Relaxed point defects in GaAgS2 (Pna21)

Each is one defect in a periodic cell, named by the atoms that it adds and removes. Nearby atoms may have rearranged, and its site needn't be the most stable one. Unless it was free, the lattice is the bulk crystal's, which may come from another functional.

One S vacancy (Ag16Ga16S31, charge +2), relaxed in r2SCAN:
63
Lattice="-6.6322 -8.0429 6.4785 6.6322 -8.0429 6.4785 -6.6322 8.0429 6.4785" pbc="T T T"
S 0.661 -2.974 2.587
S -2.597 -1.082 2.574
Ga -0.405 -1.068 3.254
S -3.665 -3.092 5.496
S -0.348 -0.875 5.547
S -3.978 -6.893 5.775
S -0.652 -5.112 5.801
S -3.988 1.13 5.823
S 2.625 -6.954 5.868
Ga -2.853 -5.013 6.392
Ga -6.192 1.019 6.395
Ga -6.155 -7.081 6.494
Ga 0.442 -6.975 6.534
Ga 3.71 -5.047 6.476
Ag -2.708 -0.966 6.511
Ga -2.869 3.009 6.496
Ag 0.597 -2.989 6.567
Ag -6.068 4.998 6.555
S -3.225 -4.95 8.678
S -6.122 0.773 8.703
S -6.127 -7.253 8.773
S 0.343 -7.064 8.814
S 3.612 -4.838 8.752
S -2.86 3.115 8.782
S 0.734 -10.834 8.93
S -2.638 -9.226 9.032
S -2.577 -1.103 9.042
S 0.604 -2.871 9.08
Ga -3.774 -11.105 9.702
Ga 2.914 -10.995 9.677
Ga -0.459 -9.012 9.68
Ag -0.862 -4.947 9.682
Ga -0.375 -0.896 9.713
Ag 2.747 -7.026 9.767
Ag -7.124 2.847 9.766
Ag -3.803 -7.157 9.863
Ag -7.647 -5.67 9.86
Ga -2.952 -3.12 9.883
Ga -7.628 -0.315 9.901
Ag -3.838 1.056 9.858
S -3.714 -11.211 11.988
S -0.389 -8.933 11.972
S -10.335 -3.127 12.045
S -3.689 -3.141 11.986
S -0.344 -0.903 11.998
S -7.051 -0.809 11.988
S -7.322 -5.164 12.244
S -0.684 -5.148 12.229
S -0.734 -13.305 12.325
Ag 0.511 -11.241 12.3
S -3.975 -6.87 12.325
Ag -2.764 -9.042 12.846
Ag -6.125 -3.042 12.883
Ga -6.165 -7.014 12.964
Ga -2.841 -5.019 12.992
Ag -9.4 -0.98 13.027
Ag -2.68 -1.025 13.016
S -6.211 -7.053 15.259
S -2.865 -4.864 15.262
S -2.765 -9.202 15.39
Ag -3.809 -7.025 16.206
Ga -3.857 -11.057 16.269
Ag -7.108 -4.847 16.289

One S vacancy (Ag16Ga16S31, charge -2), loosely relaxed in r2SCAN:
63
Lattice="-6.6322 -8.0429 6.4785 6.6322 -8.0429 6.4785 -6.6322 8.0429 6.4785" pbc="T T T"
S 0.664 -2.868 2.604
S -2.422 -1.066 2.646
Ga -0.075 -0.7 3.452
S -3.723 -3.139 5.532
S -4.039 1.153 5.741
S -3.993 -6.858 5.81
S 2.691 -6.915 5.827
S -0.653 -5.144 5.814
S -0.459 -0.972 5.776
Ga 3.837 -4.983 6.389
Ga -2.829 2.98 6.42
Ga 0.489 -7.016 6.459
Ga -2.858 -5.044 6.476
Ga -6.211 1.05 6.453
Ag 0.602 -3.067 6.621
Ag -6.128 -3.037 6.563
Ag -2.868 -0.958 6.564
Ag -6.078 5.151 6.552
Ga -6.23 -6.699 6.79
S 3.877 -4.894 8.718
S -2.911 3.128 8.71
S 0.389 -7.098 8.761
S -3.065 -5.01 8.796
S -6.24 0.871 8.752
S 0.768 -10.752 8.955
S -2.701 -9.131 9.053
S -6.001 -2.96 9.089
S 0.71 -2.915 9.127
S -2.615 -1.194 9.092
Ag -7.032 -6.074 9.197
Ag -4.563 -7.246 9.538
Ag 2.818 -7.047 9.644
Ga -3.802 -11.072 9.663
Ga 2.974 -10.921 9.713
Ga -0.485 -8.987 9.688
Ga -3.801 -3.047 9.727
Ga -7.062 -1.043 9.698
Ag -7.205 3.045 9.742
Ag -0.693 -4.996 9.755
Ga -0.414 -1 9.823
Ag -3.857 0.98 9.766
S -0.724 -13.031 11.987
S -3.754 -11.172 11.97
S -0.407 -8.888 11.985
S -10.304 -3.154 12.002
S -3.725 -3.121 12.031
S -6.992 -0.874 11.999
S -7.326 -5.293 12.096
S -0.293 -0.716 12.054
S -4.021 -6.88 12.223
S -0.688 -5.099 12.307
Ag -6.173 -3.194 12.909
Ag -2.797 -9.01 12.959
Ga -6.191 -7.1 13.008
Ga -2.897 -5.029 12.962
Ag -9.384 -0.936 12.972
Ag -2.584 -1.091 13.078
S -6.227 -7.146 15.284
S -2.963 -4.859 15.252
S -2.63 -9.185 15.506
Ag -7.104 -4.841 15.97
Ga -3.7 -11.099 16.192
Ag -3.856 -7.039 16.275

One S vacancy (Ag16Ga16S31, charge +1, atomic moments summing to 0.7 μB), loosely relaxed in r2SCAN:
63
Lattice="-6.6322 -8.0429 6.4785 6.6322 -8.0429 6.4785 -6.6322 8.0429 6.4785" pbc="T T T"
S 0.659 -2.98 2.585
S -2.592 -1.082 2.559
Ga -0.405 -1.075 3.256
S -3.652 -3.101 5.489
S -0.352 -0.88 5.549
S -3.978 -6.913 5.792
S -0.623 -5.113 5.829
S -3.969 1.132 5.795
S 2.634 -6.952 5.862
Ga -2.833 -5.03 6.376
Ga -6.165 1.024 6.44
Ga -6.147 -7.073 6.508
Ga 0.438 -7.027 6.536
Ga 3.715 -5.054 6.476
Ag -2.718 -0.969 6.537
Ga -2.867 3.01 6.479
Ag -6.074 4.987 6.548
Ag 0.618 -2.98 6.589
S -3.286 -4.919 8.644
S 3.587 -4.876 8.746
S -6.099 0.662 8.665
S -6.122 -7.26 8.788
S 0.337 -7.066 8.821
S -2.849 3.118 8.771
S 0.722 -10.844 8.955
S -2.643 -9.228 9.005
S 0.557 -2.91 9.101
S -2.572 -1.084 9.064
Ga -3.77 -11.106 9.693
Ga 2.909 -10.986 9.67
Ga -0.471 -9.011 9.689
Ag -0.918 -4.99 9.682
Ga -0.368 -0.902 9.708
Ag -3.757 -7.132 9.844
Ag 2.743 -7.048 9.756
Ag -3.912 1.083 9.843
Ag -7.062 2.807 9.753
Ag -7.655 -5.67 9.859
Ga -2.89 -3.122 9.882
Ga -7.907 0.14 10.064
S -3.704 -11.216 11.975
S -0.408 -8.908 11.967
S -10.348 -3.14 12.03
S -3.694 -3.149 11.966
S -0.334 -0.894 11.998
S -6.962 -0.828 11.952
S -7.309 -5.163 12.244
S -0.682 -5.157 12.22
S -0.716 -13.286 12.344
Ag 0.512 -11.198 12.318
S -3.967 -6.869 12.311
Ag -2.768 -9.057 12.908
Ag -6.144 -3.023 12.903
Ga -6.154 -7.015 12.954
Ga -2.838 -5.009 12.991
Ag -9.286 -1.017 12.972
Ag -2.684 -1.037 12.995
S -6.194 -7.061 15.25
S -2.861 -4.838 15.254
S -2.745 -9.298 15.396
Ga -3.866 -11.056 16.234
Ag -3.806 -7.052 16.197
Ag -7.115 -4.883 16.3

One S vacancy (Ag16Ga16S31, charge -1, atomic moments summing to 0.7 μB), relaxed in r2SCAN:
63
Lattice="-6.6322 -8.0429 6.4785 6.6322 -8.0429 6.4785 -6.6322 8.0429 6.4785" pbc="T T T"
S 0.68 -2.813 2.6
S -2.474 -1.068 2.617
Ga -0.191 -0.739 3.37
S -3.712 -3.137 5.529
S -0.412 -0.949 5.681
S -3.989 -6.878 5.835
S 2.678 -6.913 5.813
S -0.661 -5.134 5.811
S -4.014 1.141 5.769
Ga 3.82 -5.013 6.423
Ga -2.818 2.983 6.425
Ga 0.476 -7.013 6.462
Ga -2.858 -5.033 6.489
Ga -6.194 1.047 6.469
Ag -6.065 5.101 6.548
Ag 0.618 -3.052 6.605
Ag -6.092 -2.987 6.563
Ag -2.811 -0.976 6.555
Ga -6.181 -6.826 6.73
S 3.878 -4.9 8.738
S -2.894 3.143 8.725
S 0.391 -7.098 8.762
S -3.075 -5.006 8.798
S -6.238 0.899 8.768
S 0.731 -10.784 8.983
S -2.713 -9.097 9.07
S -6.009 -2.948 9.09
S 0.72 -2.913 9.121
S -2.599 -1.194 9.086
Ag -7.089 -6.115 9.203
Ag -4.613 -7.198 9.459
Ga -3.772 -11.052 9.675
Ga 2.943 -10.954 9.71
Ga -0.488 -8.975 9.701
Ag 2.794 -7.028 9.684
Ga -3.814 -3.035 9.727
Ga -7.059 -1.022 9.701
Ag -3.848 0.973 9.747
Ag -7.202 3.084 9.734
Ag -0.693 -5 9.753
Ga -0.398 -0.995 9.798
S -3.707 -11.185 11.978
S -0.411 -8.884 11.997
S -10.308 -3.154 12.01
S -3.727 -3.115 12.027
S -6.993 -0.871 12.002
S -0.673 -13.099 12.139
S -7.321 -5.277 12.073
S -0.304 -0.758 12.064
S -4.022 -6.881 12.167
S -0.682 -5.111 12.301
Ga -2.896 -5.03 12.935
Ag -6.165 -3.175 12.923
Ag -2.803 -8.993 12.974
Ga -6.178 -7.071 12.976
Ag -2.634 -1.052 13.049
Ag -9.361 -0.972 12.995
S -2.959 -4.868 15.234
S -6.231 -7.139 15.259
S -2.632 -9.166 15.515
Ag -7.116 -4.875 16.096
Ga -3.689 -11.08 16.203
Ag -3.871 -7.026 16.277

One Ga vacancy (Ag16Ga15S32, charge -3), relaxed in r2SCAN:
63
Lattice="-6.6322 -8.0429 6.4785 6.6322 -8.0429 6.4785 -6.6322 8.0429 6.4785" pbc="T T T"
S 0.65 -2.901 2.563
Ga -0.408 -0.928 3.238
S -3.702 -3.154 5.517
S -0.422 -0.872 5.545
S 2.676 -6.896 5.847
S -0.623 -5.135 5.797
S -3.98 1.166 5.773
S -4.086 -6.84 5.872
Ga 0.489 -7.017 6.436
Ga -2.863 -5.129 6.401
Ga 3.876 -4.964 6.408
Ag -6.175 -3.159 6.457
Ag 0.551 -2.99 6.52
Ag -2.79 -1.015 6.504
Ga -6.166 1.023 6.458
Ga -2.849 3.047 6.453
Ag -6.157 5.189 6.474
S -6.285 -7.282 8.59
S 0.391 -7.193 8.741
S -2.889 -4.878 8.744
S 3.727 -4.844 8.742
S -6.22 0.847 8.749
S -2.93 3.169 8.739
S 0.643 -10.972 9.044
S 3.982 -9.197 9.046
S -2.66 -9.139 9.039
S -5.988 -2.929 9.046
S 0.682 -2.917 9.017
S -2.67 -1.141 9.02
Ga -3.794 -11.019 9.682
Ga 2.848 -11.041 9.719
Ga -0.473 -9.082 9.685
Ag 2.794 -7.012 9.687
Ag -4.118 -6.933 9.715
Ag -7.133 -5.265 9.721
Ga -3.782 -3.019 9.681
Ga -7.093 -1.046 9.696
Ag -7.201 3.002 9.741
Ag -0.557 -5.042 9.763
Ga -0.476 -1.073 9.806
Ag -3.849 1.018 9.81
S -0.249 -0.733 11.938
S -3.759 -11.149 11.969
S -0.335 -8.921 11.986
S -10.32 -3.109 12.008
S -3.683 -3.121 11.989
S -7.009 -0.877 11.987
S -0.674 -13.304 12.346
S -3.983 -6.908 12.267
S -7.291 -5.156 12.267
S -0.659 -5.138 12.305
Ga -2.873 -5.023 12.935
Ag -9.444 -0.824 12.942
Ag -2.709 -9.059 12.978
Ga -6.181 -7.047 12.98
Ag -6.041 -3.02 12.991
Ag -2.483 -1.008 12.972
S -6.255 -7.212 15.23
S -2.945 -4.897 15.222
S -2.658 -9.145 15.517
Ga -3.771 -11.046 16.191
Ag -3.927 -6.971 16.384
Ag -7.256 -5.124 16.377

One Ga vacancy (Ag16Ga15S32, charge -2, atomic moments summing to 0.7 μB), relaxed in r2SCAN:
63
Lattice="-6.6322 -8.0429 6.4785 6.6322 -8.0429 6.4785 -6.6322 8.0429 6.4785" pbc="T T T"
S 0.656 -2.883 2.561
Ga -0.416 -0.913 3.213
S -3.703 -3.158 5.521
S -0.405 -0.868 5.521
S -0.621 -5.137 5.795
S -3.986 1.159 5.782
S -4.016 -6.887 5.862
S 2.689 -6.928 5.853
Ga -2.86 -5.11 6.419
Ga 3.876 -5.022 6.441
Ga 0.491 -7.017 6.451
Ag -6.148 -3.108 6.478
Ag 0.567 -2.991 6.493
Ag -2.768 -1.01 6.494
Ga -6.172 1.022 6.467
Ga -2.864 3.044 6.457
Ag -6.171 5.201 6.47
S -6.292 -7.256 8.541
S -2.9 -4.873 8.744
S -2.923 3.164 8.748
S 0.386 -7.183 8.751
S 3.749 -4.859 8.761
S -6.227 0.858 8.759
S 3.978 -9.188 9.031
S 0.681 -2.917 9.009
S -2.672 -1.137 9.015
S 0.635 -10.968 9.056
S -2.678 -9.128 9.063
S -5.993 -2.924 9.052
Ga -3.79 -11.028 9.689
Ga 2.848 -11.038 9.716
Ga -0.477 -9.073 9.693
Ag 2.778 -7.017 9.703
Ag -4.144 -6.916 9.708
Ag -7.114 -5.266 9.73
Ga -3.786 -3.008 9.686
Ga -7.099 -1.035 9.696
Ag -7.212 3.018 9.734
Ag -0.563 -5.037 9.769
Ga -0.484 -1.077 9.792
Ag -3.857 1.017 9.806
S -0.246 -0.708 11.929
S -3.723 -11.198 11.983
S -0.369 -8.918 11.995
S -10.347 -3.106 12.012
S -3.693 -3.124 11.992
S -7.007 -0.872 11.991
S -0.64 -13.258 12.317
S -3.988 -6.905 12.258
S -7.302 -5.145 12.269
S -0.661 -5.133 12.307
Ga -2.874 -5.026 12.939
Ag -2.748 -9.062 12.981
Ga -6.186 -7.036 12.957
Ag -6.042 -3.014 12.999
Ag -2.469 -1.041 12.958
Ag -9.378 -0.874 12.981
S -6.257 -7.219 15.211
S -2.96 -4.9 15.229
S -2.669 -9.14 15.528
Ga -3.775 -11.048 16.191
Ag -7.239 -5.151 16.345
Ag -3.956 -7 16.366

One interstitial S atom (Ag16Ga16S33, charge -2), loosely relaxed in r2SCAN:
65
Lattice="-6.6322 -8.0429 6.4785 6.6322 -8.0429 6.4785 -6.6322 8.0429 6.4785" pbc="T T T"
S 0.686 -2.964 2.529
Ga -0.457 -1.058 3.085
S -3.86 -3.119 5.291
S -0.39 -0.905 5.342
S -4.046 1.29 5.643
S -3.904 -6.632 5.839
S -0.665 -5.091 5.786
S 2.578 -6.818 5.956
Ag -2.939 -0.791 6.075
Ga -6.074 -7.03 6.411
Ga -6.186 0.999 6.404
Ga 0.406 -6.951 6.501
Ga 3.747 -4.997 6.52
Ag -6.117 -3.112 6.516
Ga -2.8 3.033 6.457
Ag -6.145 4.925 6.486
Ag 0.623 -2.966 6.555
Ga -2.756 -4.667 6.655
S -2.084 -2.346 7.79
S -6.287 -7.184 8.69
S -6.297 0.87 8.685
S -2.864 3.143 8.745
S 4.003 -9.289 8.803
S 0.362 -7.186 8.785
S 3.821 -4.87 8.817
S 0.597 -10.977 8.925
S -3.134 -5.099 8.88
S -2.651 -9.219 8.965
S -5.852 -2.83 9.01
S 0.745 -3.009 9.094
S -9.267 -1.142 9.11
Ga 2.81 -11.144 9.526
Ag 2.831 -7.14 9.538
Ga -0.727 -1.176 9.476
Ga -3.554 -2.843 9.553
Ga -3.752 -11.073 9.68
Ga -0.477 -9.096 9.665
Ag -7.036 -4.96 9.736
Ag -0.723 -5.043 9.686
Ga -7.05 -1.029 9.697
Ag -7.266 2.977 9.749
Ag -3.981 -7.225 9.803
Ag -4.115 1.31 9.855
S -2.807 -0.767 10.346
S 0.197 -0.909 11.819
S -3.672 -11.161 11.974
S -0.351 -8.958 11.953
S -3.731 -3.393 11.959
S -7.016 -0.818 11.983
S -10.262 -3.1 12.087
S -0.719 -13.254 12.242
S -0.718 -5.221 12.241
S -3.98 -7.121 12.303
S -7.258 -5.178 12.256
Ag -2.173 -1.433 12.804
Ga -6.197 -7.111 12.864
Ga -2.92 -5.203 12.916
Ag -5.997 -2.939 12.877
Ag -9.444 -0.779 12.882
Ag -2.622 -9.159 13.093
S -6.329 -7.33 15.123
S -2.982 -5.044 15.198
Ag -7.104 -5.165 16.2
Ga -3.745 -11.075 16.282
Ag -4.054 -7.102 16.323

One interstitial S atom (Ag16Ga16S33, charge -1, atomic moments summing to 0.7 μB), loosely relaxed in r2SCAN:
65
Lattice="-6.6322 -8.0429 6.4785 6.6322 -8.0429 6.4785 -6.6322 8.0429 6.4785" pbc="T T T"
S 0.698 -2.941 2.498
Ga -0.449 -1.052 3.079
S -0.36 -0.913 5.341
S -3.722 -3.187 5.367
S -3.978 -6.892 5.741
S -4.048 1.28 5.671
S -0.702 -5.175 5.783
S 2.596 -6.794 5.917
Ag -2.896 -0.768 6.123
Ga -6.155 -7.067 6.423
Ga -6.202 1.002 6.403
Ag -6.001 4.907 6.448
Ga 0.417 -7.013 6.505
Ga -2.884 -5.023 6.481
Ga 3.787 -4.963 6.527
Ag -6.016 -3.079 6.465
Ga -2.803 3.027 6.477
Ag 0.41 -3.008 6.647
S -1.959 -2.148 7.93
S -6.268 -7.177 8.699
S -6.35 0.879 8.675
S 3.999 -9.28 8.828
S 0.393 -7.199 8.783
S -3.063 -5.088 8.761
S 3.848 -4.914 8.814
S -2.839 3.181 8.762
S 0.648 -10.973 8.958
S -2.641 -9.197 9.027
S -5.84 -2.859 8.97
S -9.217 -1.183 9.062
S 0.799 -2.954 9.167
Ga -3.573 -2.917 9.532
Ga 2.849 -11.139 9.58
Ag 2.839 -7.143 9.598
Ag -0.651 -5.024 9.648
Ga -0.661 -1.098 9.603
Ga -3.764 -11.056 9.712
Ga -0.453 -9.1 9.682
Ga -7.02 -1.047 9.675
Ag -3.96 -7.157 9.806
Ag -7.018 -4.958 9.757
Ag -4.197 1.416 9.814
Ag -7.21 3.031 9.755
S -2.946 -0.727 10.168
S -3.693 -3.342 11.916
S -3.792 -11.187 12.013
S -0.354 -8.966 11.963
S -6.956 -0.873 11.97
S -0.199 -0.95 11.981
S -10.218 -3.107 12.06
S -0.687 -13.226 12.244
S -0.695 -5.201 12.212
S -3.972 -7.062 12.307
S -7.263 -5.199 12.27
Ag -2.723 -1.028 12.724
Ga -6.186 -7.118 12.885
Ga -2.879 -5.155 12.916
Ag -5.982 -3.024 12.907
Ag -2.672 -9.166 13.026
Ag -9.318 -0.906 12.977
S -6.302 -7.284 15.165
S -2.937 -5.011 15.199
Ag -3.965 -7.137 16.178
Ag -7.097 -5.124 16.21
Ga -3.678 -11.1 16.256

One interstitial Ag atom (Ag17Ga16S32, charge +1), relaxed in r2SCAN:
65
Lattice="-6.6322 -8.0429 6.4785 6.6322 -8.0429 6.4785 -6.6322 8.0429 6.4785" pbc="T T T"
S 0.671 -2.894 2.556
Ga -0.453 -1.018 3.193
S -3.785 -3.232 5.468
S -0.43 -0.809 5.494
S -4.043 -7.065 5.743
S 2.613 -6.916 5.763
S -0.752 -5.158 5.767
S -3.98 1.101 5.792
Ga 0.424 -7.009 6.449
Ga -2.992 -5.185 6.35
Ga 3.79 -5.091 6.449
Ga -6.176 1.023 6.44
Ga -6.209 -7.064 6.477
Ag -6.119 -2.983 6.506
Ag -2.817 -1.093 6.459
Ga -2.852 2.978 6.451
Ag -6.077 5.049 6.508
Ag 1.176 -2.346 6.643
Ag -1.272 -3.268 7.507
S 0.381 -7.158 8.733
S -3.057 -4.937 8.703
S 3.673 -4.924 8.731
S -6.25 0.902 8.729
S -2.93 3.115 8.729
S -6.251 -7.162 8.76
S 0.651 -10.919 9.009
S -2.647 -9.18 8.998
S 3.977 -9.178 9.048
S -6.004 -2.874 9.022
S -2.629 -1.186 9.014
S 0.72 -2.811 9.111
Ga -3.759 -11.067 9.634
Ga 2.84 -11.056 9.657
Ga -0.463 -9.047 9.686
Ag -0.678 -5.096 9.743
Ag -7.236 -5.026 9.729
Ga -3.844 -3.025 9.721
Ga -7.087 -0.976 9.682
Ag -3.899 0.975 9.718
Ag -7.21 3.03 9.732
Ag -3.902 -7.121 9.777
Ag 2.724 -7.05 9.756
Ga -0.447 -0.931 9.771
S -3.527 -11.223 11.909
S -0.404 -8.895 11.97
S -10.364 -3.195 11.986
S -3.729 -3.166 11.989
S -0.482 -0.883 12.036
S -7.024 -0.849 11.964
S -7.303 -5.108 12.25
S -0.653 -13.223 12.286
S -4.002 -6.909 12.281
S -0.667 -5.138 12.253
Ga -6.2 -6.966 12.932
Ga -2.854 -5.042 12.931
Ag -2.752 -9.032 12.983
Ag -6.086 -2.966 12.978
Ag -9.339 -1.108 12.97
Ag -2.858 -1.01 13.014
S -6.294 -7.114 15.227
S -2.936 -4.901 15.213
S -2.642 -9.17 15.504
Ga -3.681 -11.066 16.196
Ag -3.921 -7.035 16.17
Ag -7.22 -4.973 16.252

One interstitial Ga atom (Ag16Ga17S32, charge +3), loosely relaxed in r2SCAN:
65
Lattice="-6.6322 -8.0429 6.4785 6.6322 -8.0429 6.4785 -6.6322 8.0429 6.4785" pbc="T T T"
S 0.544 -2.951 2.557
Ga 2.651 -3.229 3.248
Ga -0.467 -1.042 3.279
S -3.782 -3.037 5.473
S -0.381 -0.829 5.542
S -0.552 -4.95 5.71
S -4.003 1.051 5.782
S 2.695 -6.935 5.888
S -3.73 -6.885 6.038
Ga 0.476 -6.891 6.295
Ga -2.724 -4.771 6.342
Ga 3.843 -5.044 6.442
Ga -6.184 1.012 6.449
Ga -6.142 -7 6.478
Ag -6.118 -2.949 6.534
Ag 0.77 -2.842 6.506
Ga -2.901 2.916 6.46
Ag -6.124 5.052 6.534
Ag -2.7 -1.017 6.566
Ga -2.631 -7.34 8.039
S -0.332 -7.094 8.527
S 3.707 -4.878 8.717
S -2.777 -4.732 8.695
S -6.191 0.848 8.721
S -6.231 -7.211 8.752
S -2.922 3.09 8.757
S 0.693 -10.872 8.963
S -2.643 -9.393 9.002
S 4.014 -9.138 8.973
S -5.942 -2.951 9.041
S 0.719 -2.825 8.994
S -9.253 -1.154 9.041
S -2.616 -1.084 9.063
Ga -7.048 -1.044 9.607
Ga 2.875 -10.981 9.665
Ga -0.41 -0.963 9.685
Ag -7.304 2.879 9.684
Ga -0.416 -9.102 9.758
Ag -7.239 -5.088 9.774
Ga -3.782 -2.891 9.765
Ag -3.888 1.003 9.84
Ag 3.153 -6.974 9.853
Ag -4.234 -6.354 9.874
Ag -0.403 -4.855 9.874
S -6.902 -0.792 11.877
S -3.585 -11.191 11.951
S -0.47 -8.897 11.993
S -10.437 -3.266 11.986
S -3.688 -3.115 12.026
S -0.245 -0.834 11.968
S -0.58 -13.18 12.254
S -3.994 -6.861 12.268
S -7.331 -5.134 12.292
S -0.671 -5.148 12.311
Ag -6.067 -3.007 12.914
Ag -2.571 -1.04 12.925
Ag -2.841 -8.992 13.021
Ga -6.183 -6.98 12.979
Ga -2.851 -5.007 12.975
Ag -8.809 -1.767 13.013
S -6.185 -7.111 15.267
S -3.006 -4.881 15.256
Ga -3.752 -11.055 16.187
Ag -3.797 -7.101 16.213
Ag -7.179 -4.955 16.197

One interstitial Ga atom (Ag16Ga17S32, charge +1), relaxed in r2SCAN:
65
Lattice="-6.6322 -8.0429 6.4785 6.6322 -8.0429 6.4785 -6.6322 8.0429 6.4785" pbc="T T T"
S 0.663 -2.944 2.567
S -2.64 -1.16 2.578
Ga -0.437 -1.047 3.184
S -3.751 -3.293 5.49
S -0.21 -0.88 5.461
S -3.97 -7.007 5.797
S 2.66 -6.943 5.758
S -0.667 -5.182 5.811
S -4.065 1.207 5.762
Ga 0.482 -7.054 6.449
Ga -6.294 1.18 6.355
Ga -6.148 -7.054 6.488
Ga -2.863 -5.154 6.469
Ga 3.785 -5.077 6.453
Ag 0.599 -3.077 6.531
Ag -6.206 -3.047 6.485
Ga -2.878 3.017 6.482
Ag -5.995 5.059 6.538
Ag -2.101 -1.803 6.674
Ga -4.581 -0.943 7.322
S 0.395 -7.194 8.732
S 3.716 -4.958 8.739
S -6.301 0.869 8.694
S -6.224 -7.188 8.763
S -2.951 -4.973 8.762
S -2.953 3.088 8.767
S -2.661 -9.227 9.04
S 0.662 -10.96 9.07
S -5.993 -2.951 9.097
S 0.717 -2.926 9.054
S -2.54 -1.256 9.121
Ga -3.779 -11.103 9.714
Ga 2.869 -11.084 9.674
Ga -0.471 -9.073 9.669
Ag 2.743 -7.084 9.745
Ag -0.568 -5.055 9.692
Ga -7.127 -1.036 9.715
Ag -3.912 0.896 9.699
Ag -3.878 -7.106 9.79
Ag -7.234 -5.108 9.796
Ga -3.783 -3.12 9.772
Ga -0.326 -1.044 9.784
Ag -7.233 2.998 9.775
S -3.69 -11.231 11.998
S -0.445 -8.838 11.956
S -10.31 -3.148 11.983
S -3.783 -3.147 12.041
S -7.014 -0.883 11.984
S -0.394 -0.888 12.046
S -0.741 -5.013 12.225
S -0.658 -13.243 12.265
S -3.977 -6.916 12.301
S -7.321 -5.177 12.304
Ag -2.771 -9.088 12.989
Ga -6.16 -7.016 12.974
Ga -2.91 -5.025 12.955
Ag -6.149 -3.025 13.037
Ag -9.338 -1.064 13.017
Ag -2.767 -1.03 13.008
S -2.937 -4.937 15.234
S -6.252 -7.184 15.254
S -2.657 -9.209 15.503
Ga -3.726 -11.112 16.175
Ag -3.891 -7.075 16.234
Ag -7.233 -5.048 16.221

One interstitial Ga atom (Ag16Ga17S32, charge +2, atomic moments summing to 0.8 μB), relaxed in r2SCAN:
65
Lattice="-6.6322 -8.0429 6.4785 6.6322 -8.0429 6.4785 -6.6322 8.0429 6.4785" pbc="T T T"
S 0.685 -2.961 2.554
S -2.623 -1.178 2.58
Ga -0.42 -1.067 3.179
S -3.734 -3.305 5.472
S -0.229 -0.888 5.462
S -3.981 -7.028 5.787
S 2.688 -6.948 5.812
S -0.664 -5.207 5.779
S -4.087 1.11 5.828
Ga -6.371 1.195 6.293
Ga 0.495 -7.052 6.465
Ga -6.162 -7.02 6.469
Ga -2.858 -5.181 6.45
Ga 3.797 -5.054 6.476
Ag 0.563 -3.087 6.512
Ga -2.846 2.983 6.505
Ag -6.014 5.165 6.532
Ag -6.057 -2.885 6.567
Ag -2.157 -1.778 6.646
Ga -4.556 -0.788 7.391
S -6.204 0.738 8.638
S -6.223 -7.208 8.746
S 0.417 -7.194 8.748
S -2.95 -4.981 8.743
S 3.678 -4.966 8.765
S -2.898 3.099 8.777
S -2.645 -9.229 9.033
S 0.671 -2.917 9.037
S 0.682 -10.977 9.059
S -5.998 -2.951 9.094
S -2.636 -1.225 9.084
Ga -0.453 -9.089 9.642
Ga -3.762 -11.096 9.718
Ga 2.889 -11.104 9.655
Ag -0.584 -5.067 9.686
Ga -0.337 -1.01 9.727
Ag -7.163 2.942 9.735
Ag -3.879 -7.118 9.77
Ag 2.778 -7.126 9.772
Ag -7.259 -5.139 9.764
Ga -3.789 -3.146 9.764
Ga -7.173 -1.071 9.762
Ag -3.871 1.025 9.804
S -0.457 -8.847 11.946
S -3.71 -11.233 12.002
S -10.35 -3.225 11.988
S -3.795 -3.149 12.028
S -7.03 -0.886 12.016
S -0.436 -0.836 11.986
S -0.746 -4.968 12.221
S -0.619 -13.135 12.341
S -3.966 -6.927 12.283
S -7.318 -5.193 12.271
Ga -6.147 -7.024 12.95
Ga -2.925 -5.027 12.945
Ag -2.785 -9.103 13.006
Ag -6.162 -3.045 13.029
Ag -9.388 -1.119 13.004
Ag -2.762 -1.061 13.024
S -6.273 -7.153 15.228
S -2.888 -4.957 15.227
S -2.686 -9.213 15.522
Ga -3.771 -11.118 16.182
Ag -3.921 -7.05 16.227
Ag -7.195 -5.039 16.311

S in place of one Ag atom (Ag15Ga16S33, charge +1), loosely relaxed in r2SCAN:
64
Lattice="-6.6322 -8.0429 6.4785 6.6322 -8.0429 6.4785 -6.6322 8.0429 6.4785" pbc="T T T"
S 0.68 -2.922 2.57
Ga -0.437 -1.052 3.256
S -3.575 -3.071 5.459
S -0.393 -0.869 5.542
S -3.949 -6.898 5.744
S -0.642 -5.156 5.743
S 2.681 -6.874 5.764
S -3.985 1.224 5.805
Ga 0.46 -7.04 6.39
Ga -2.84 -4.994 6.387
Ga -6.208 1.088 6.371
Ga -6.058 -7.157 6.535
Ga 3.593 -4.947 6.518
Ag 0.586 -3.028 6.496
Ag -2.784 -0.906 6.5
Ga -2.846 3.067 6.495
Ag -6.073 5.07 6.523
S -6.056 -3.613 6.948
S 0.424 -7.167 8.675
S -2.929 -4.939 8.685
S -6.234 0.839 8.67
S -6.14 -7.23 8.8
S 3.62 -4.841 8.777
S -2.838 3.181 8.795
S 0.692 -10.907 9.049
S -2.616 -9.164 8.998
S 4.02 -9.127 9.005
S -6.114 -3.083 9.019
S 0.619 -2.87 9.036
S -2.724 -1.134 9.029
Ga -3.715 -3.081 9.648
Ga -7.218 -0.968 9.586
Ga -3.754 -11.026 9.682
Ga 2.902 -11.002 9.676
Ga -0.437 -9.006 9.704
Ag -0.581 -5.073 9.699
Ga -0.509 -1 9.684
Ag -3.92 1.085 9.711
Ag -7.195 2.953 9.698
Ag -3.78 -7.058 9.819
Ag 2.746 -7.038 9.777
Ag -7.43 -5.367 9.835
S -3.772 -3.142 11.924
S -6.949 -0.908 11.867
S -3.671 -11.098 11.986
S -0.29 -8.872 11.95
S -10.331 -3.082 12.022
S -0.432 -0.85 11.986
S -0.693 -5.069 12.227
S -3.987 -6.906 12.312
S -7.294 -5.131 12.292
S -0.649 -13.217 12.54
Ag -2.589 -8.991 12.944
Ga -2.882 -5.005 12.91
Ga -6.183 -7.018 12.961
Ag -6.094 -3.007 13.039
Ag -9.269 -0.961 12.957
Ag -2.792 -1.045 12.971
S -2.918 -4.852 15.192
S -6.359 -7.112 15.259
S -2.759 -9.118 15.473
Ga -3.84 -10.993 16.222
Ag -3.989 -6.93 16.172
Ag -7.115 -4.912 16.429
